Relaxed crystal structures

LuZrRh2 (Fm-3m), relaxed in r2SCAN:
{"group": "Fm-3m", "cell": {"a": 6.615}, "sites": [["Lu", "4a", 0, 0, 0], ["Zr", "4b", 0.5, 0.5, 0.5], ["Rh", "8c", 0.25, 0.25, 0.25]]}

LuZrPd2 (Fm-3m), relaxed in r2SCAN:
{"group": "Fm-3m", "cell": {"a": 6.755}, "sites": [["Lu", "4a", 0, 0, 0], ["Zr", "4b", 0.5, 0.5, 0.5], ["Pd", "8c", 0.25, 0.25, 0.25]]}

LuZrZn2 (Fm-3m), relaxed in r2SCAN:
{"group": "Fm-3m", "cell": {"a": 6.776}, "sites": [["Lu", "4a", 0, 0, 0], ["Zr", "4b", 0.5, 0.5, 0.5], ["Zn", "8c", 0.25, 0.25, 0.25]]}
